Relaxed structures from a DFT study of a free-standing (110) film of 7 cation layers cut from rock salt (Fm-3m) MgO; bare

They can include metastable forms, forms that only their symmetry keeps from distorting, and reference structures, such as a clean host or a free molecule. Many lattices were held, and may come from another functional. Learned potentials proposed many of the starting structures, and made any amorphous part.

A film (7 Mg and 7 O atoms), relaxed in r2SCAN+rVV10:
14
Lattice="2.9606 0 0 0 4.1869 0 0 0 22.8" pbc="T T F"
O 1.477 4.185 7.005
Mg 1.476 2.091 7.088
O 2.956 2.091 8.427
Mg 2.957 4.185 8.372
Mg 1.475 2.091 9.941
O 1.476 4.185 9.926
O 2.955 2.091 11.4
Mg 2.955 4.185 11.4
Mg 1.475 2.091 12.858
O 1.475 4.185 12.874
O 2.955 2.091 14.373
Mg 2.955 4.185 14.428
Mg 1.475 2.091 15.712
O 1.475 4.185 15.795
